Relaxed point defects in Ag2CdSiTe4 (I-4)

Each is one defect in a periodic cell, named by the atoms that it adds and removes. Nearby atoms may have rearranged, and its site needn't be the most stable one. Unless it was free, the lattice is the bulk crystal's, which may come from another functional.

Si in place of one Ag atom (Ag11Cd6Si7Te24, charge +3), relaxed in r2SCAN+rVV10:
48
Lattice="-9.5468 3.1823 -6.1269 -3.1823 9.5468 6.1269 3.1823 9.5468 -6.1269" pbc="T T T"
Ag -6.378 12.762 -12.183
Ag -6.377 9.541 -9.175
Cd -3.022 12.619 -9.029
Te -7.768 14.325 -7.694
Te -7.873 7.903 -7.564
Te -4.907 11.201 -7.552
Si -6.406 6.489 -6.112
Ag -3.157 9.506 -6.128
Ag -9.503 9.566 -6.063
Si 0.067 12.566 -6.145
Si -6.234 12.794 -6.133
Si -6.503 19.058 -6.088
Te -7.888 11.45 -4.759
Te -4.832 7.801 -4.655
Te 1.525 7.775 -4.705
Te -1.545 11.301 -4.693
Te -4.851 14.278 -4.659
Te -7.922 17.574 -4.648
Te -7.921 4.954 -4.515
Cd -6.327 9.66 -3.254
Cd -0.067 9.481 -3.201
Si -9.535 6.368 -3.052
Ag -3.102 6.382 -3.051
Ag -3.269 12.714 -3.061
Ag -9.597 12.777 -3.061
Cd -0.072 15.997 -2.956
Cd -6.43 15.883 -2.931
Te -8.149 7.999 -1.576
Te -1.667 1.604 -1.502
Te -1.776 14.381 -1.476
Te -4.47 4.684 -1.368
Te -1.667 8.034 -1.412
Te -4.687 11.023 -1.44
Te -11.008 11.099 -1.399
Te -4.62 17.414 -1.447
Te -8.23 14.392 -1.324
Ag -6.364 6.33 -0.063
Ag -0.016 12.76 -0.055
Si -3.179 9.537 -0.047
Ag -6.372 12.741 0.013
Si -3.193 15.895 -0.019
Te -4.684 8.051 1.359
Te -8.045 10.929 1.374
Te -1.658 10.998 1.366
Te -4.697 14.457 1.413
Te -1.567 4.565 1.563
Ag -6.354 9.493 3.012
Cd -3.159 12.73 2.986

Si in place of one Cd atom (Ag12Cd5Si7Te24, charge +2), relaxed in r2SCAN+rVV10:
48
Lattice="-9.5468 3.1823 -6.1269 -3.1823 9.5468 6.1269 3.1823 9.5468 -6.1269" pbc="T T T"
Ag -6.416 9.577 -9.186
Te -7.853 7.878 -7.593
Te -4.961 11.307 -7.553
Te -7.826 14.281 -7.588
Si -6.336 6.472 -6.169
Ag -3.209 9.543 -6.211
Si -6.48 12.744 -6.116
Si -0.04 12.709 -6.13
Ag -9.495 15.893 -6.024
Ag -3.18 15.931 -6.043
Te -7.786 4.91 -4.811
Te 1.45 7.825 -4.754
Te -4.81 7.835 -4.703
Te -7.893 11.245 -4.669
Te -1.578 11.254 -4.729
Te -4.968 14.288 -4.551
Te -7.743 17.567 -4.505
Cd -6.365 3.221 -3.06
Ag -9.492 6.315 -3.144
Cd -0.043 9.558 -3.061
Ag -3.154 12.767 -3.054
Si -6.357 15.9 -3.067
Ag -3.242 19.082 -3.098
Ag -3.213 6.356 -3.021
Cd -6.326 9.543 -3.046
Ag -9.532 12.704 -3.011
Te -7.97 14.513 -1.579
Te -4.733 17.292 -1.578
Te -8.064 7.982 -1.459
Te -1.804 1.64 -1.441
Te -4.679 4.707 -1.388
Te -1.734 8.032 -1.431
Te -10.956 10.989 -1.358
Te -4.588 11.043 -1.439
Te -1.652 14.373 -1.405
Ag -6.312 12.744 -0.056
Ag -0.037 6.348 0.014
Si -9.42 9.517 0.005
Si -3.163 9.534 0.014
Si -3.189 15.802 -0.007
Te -1.684 4.579 1.433
Te -8.008 11.061 1.415
Te -4.66 8.102 1.477
Te -1.665 10.971 1.485
Te -4.721 14.45 1.464
Cd -3.125 6.359 3.051
Cd -3.227 12.67 3.072
Ag -3.189 9.555 6.108

Cd in place of one Ag atom (Ag23Cd13Si12Te48, charge +1), relaxed in r2SCAN+rVV10:
96
Lattice="-9.5468 -9.5468 -6.1269 9.5468 -9.5468 -6.1269 6.3645 -6.3645 12.2537" pbc="T T T"
Te 1.724 -17.4 -10.839
Cd -0.004 -15.915 -9.188
Te 1.496 -14.2 -7.528
Si 0.038 -19.103 -6.105
Ag 3.215 -15.937 -6.11
Si -0.042 -12.716 -6.107
Si 6.369 -12.74 -6.141
Ag 3.169 -9.557 -6.13
Ag 9.531 -9.563 -6.133
Te 4.869 -20.533 -4.692
Te 1.519 -17.639 -4.68
Te -1.511 -14.188 -4.678
Te 4.865 -14.171 -4.694
Te -4.854 -11.286 -4.703
Te 1.501 -11.301 -4.694
Te 7.872 -11.3 -4.693
Te -1.496 -7.81 -4.695
Te 4.853 -7.812 -4.692
Ag 3.192 -19.102 -3.058
Cd 6.37 -15.908 -3.063
Ag -3.187 -12.725 -3.056
Ag 3.188 -12.73 -3.065
Ag 9.55 -12.737 -3.063
Cd 6.331 -9.586 -3.107
Cd -0.005 -9.547 -3.062
Ag -3.169 -6.367 -3.067
Ag 3.172 -6.366 -3.072
Cd 0.005 -15.912 -3.042
Cd -6.322 -9.593 -3.019
Te 1.741 -20.772 -1.431
Te 4.628 -17.409 -1.437
Te -4.629 -14.41 -1.437
Te 1.736 -14.399 -1.433
Te 8.094 -14.402 -1.433
Te -1.727 -11.055 -1.43
Te 4.633 -11.053 -1.429
Te 10.998 -11.06 -1.433
Te 8.044 -8.075 -1.402
Te -4.617 -8.043 -1.443
Te 1.728 -8.042 -1.445
Te -1.723 -4.691 -1.443
Te 4.613 -4.683 -1.442
Ag 0.005 -19.095 0.006
Ag 6.38 -19.058 -0.006
Si -3.177 -15.909 0
Si 3.184 -15.901 0.001
Si 9.554 -15.901 -0.006
Ag -6.35 -12.734 0.012
Ag 0.007 -12.726 0.01
Ag 6.366 -12.725 0.01
Si -3.169 -9.545 0.002
Si 3.178 -9.54 -0.007
Ag 0.003 -6.366 0.004
Ag 6.326 -6.333 0.025
Si 3.168 -3.178 0.002
Te 4.647 -20.788 1.409
Te 1.679 -17.353 1.432
Te 8.046 -17.339 1.442
Te -1.669 -14.467 1.433
Te 4.683 -14.461 1.442
Te 11.057 -14.465 1.44
Te 1.685 -10.989 1.435
Te 8.05 -10.98 1.434
Te -1.673 -8.098 1.441
Te 4.687 -8.109 1.44
Te 1.679 -4.63 1.438
Cd 9.581 -19.06 3.023
Cd 3.144 -19.055 3.106
Ag 0.002 -15.91 3.063
Ag 6.36 -15.9 3.063
Ag 12.732 -15.926 3.051
Cd -3.17 -12.727 3.05
Cd 3.182 -12.722 3.064
Cd 9.548 -12.732 3.065
Ag 0.011 -9.538 3.06
Ag 6.372 -9.542 3.064
Cd 3.187 -6.362 3.064
Te -1.45 -17.585 4.686
Te 4.911 -17.577 4.688
Te 11.279 -17.588 4.694
Te 1.435 -14.225 4.697
Te 7.815 -14.229 4.69
Te 14.191 -14.245 4.678
Te -1.461 -11.208 4.686
Te 4.916 -11.224 4.68
Te 1.454 -7.864 4.693
Te 7.82 -7.87 4.697
Ag 3.176 -15.895 6.133
Si 12.716 -12.767 6.098
Si 0.014 -12.684 6.107
Si 6.363 -12.723 6.121
Ag 3.194 -9.54 6.12
Te 1.52 -11.282 7.565
Te 7.87 -11.284 7.556
Te 4.872 -7.815 7.559
Cd 6.37 -9.55 9.186

Ag in place of one Cd atom (Ag25Cd11Si12Te48, charge -1), relaxed in r2SCAN+rVV10:
96
Lattice="-9.5468 -9.5468 -6.1269 9.5468 -9.5468 -6.1269 6.3645 -6.3645 12.2537" pbc="T T T"
Te 1.67 -17.355 -10.813
Ag -0.009 -15.911 -9.177
Te -1.444 -17.602 -7.548
Te 1.438 -14.223 -7.547
Si 0.041 -19.077 -6.102
Ag -3.158 -15.872 -6.107
Ag 3.152 -15.939 -6.101
Si -0.049 -12.742 -6.107
Si 6.347 -12.731 -6.12
Ag 3.166 -9.55 -6.113
Ag 9.536 -9.55 -6.117
Ag -3.189 -9.546 -6.126
Te 4.862 -20.55 -4.697
Te 4.84 -14.171 -4.688
Te -4.866 -11.291 -4.692
Te 1.493 -11.292 -4.696
Te 7.854 -11.287 -4.681
Te -1.507 -7.807 -4.69
Te 4.862 -7.815 -4.693
Te 1.468 -17.624 -4.65
Te -1.452 -14.214 -4.65
Ag 3.177 -19.086 -3.097
Ag 0 -15.931 -3.061
Cd 6.345 -15.913 -3.064
Ag -3.176 -12.768 -3.1
Ag 9.544 -12.733 -3.066
Cd -6.37 -9.554 -3.063
Cd -0.006 -9.561 -3.067
Ag -3.191 -6.363 -3.064
Ag 3.18 -6.367 -3.068
Ag 3.149 -12.745 -3.038
Cd 6.371 -9.532 -3.042
Te -1.702 -17.384 -1.469
Te 1.692 -14.454 -1.481
Te 1.733 -20.763 -1.444
Te 4.618 -17.41 -1.433
Te -4.634 -14.419 -1.432
Te 8.086 -14.409 -1.437
Te -1.741 -11.069 -1.449
Te 10.996 -11.062 -1.437
Te 4.626 -11.048 -1.444
Te -4.64 -8.046 -1.436
Te 1.723 -8.048 -1.444
Te -1.739 -4.684 -1.428
Te 4.63 -4.685 -1.441
Ag 6.349 -19.089 -0.002
Si 3.16 -15.866 -0.027
Si 9.539 -15.912 -0.003
Ag 0.015 -12.759 -0.029
Ag 6.366 -12.715 0.011
Si -3.186 -9.562 -0.015
Si 3.184 -9.543 -0.005
Ag -0.006 -6.371 0.006
Si 3.177 -3.179 -0.012
Te 4.679 -20.835 1.439
Te 8.039 -17.358 1.435
Te 1.686 -17.35 1.42
Te -1.695 -14.478 1.422
Te 4.692 -14.464 1.437
Te 11.036 -14.471 1.444
Te 1.673 -10.994 1.421
Te 8.047 -10.983 1.434
Te -1.691 -8.109 1.432
Te 4.695 -8.101 1.423
Te 1.682 -4.631 1.431
Cd 3.172 -19.076 3.052
Cd 9.52 -19.1 3.078
Ag -0.001 -15.912 3.051
Ag 6.361 -15.908 3.061
Ag 12.718 -15.917 3.069
Cd -3.179 -12.745 3.051
Cd 3.18 -12.728 3.052
Cd 9.536 -12.714 3.063
Ag -0.004 -9.555 3.055
Ag 6.376 -9.519 3.082
Cd 3.191 -6.372 3.061
Te -1.461 -17.586 4.684
Te 4.906 -17.582 4.679
Te 11.262 -17.593 4.696
Te 1.443 -14.227 4.689
Te 7.812 -14.228 4.694
Te 14.172 -14.232 4.691
Te -1.464 -11.227 4.688
Te 4.905 -11.223 4.679
Te 1.444 -7.871 4.687
Si -0.013 -12.729 6.123
Si 6.354 -12.723 6.119
Si 12.718 -12.723 6.121
Ag 3.174 -9.551 6.135
Ag 9.524 -9.529 6.11
Si 6.376 -6.413 6.1
Ag 3.179 -3.201 6.127
Te 1.485 -11.282 7.566
Te 7.867 -11.288 7.556
Te 4.849 -7.813 7.575
Cd 6.358 -9.553 9.187
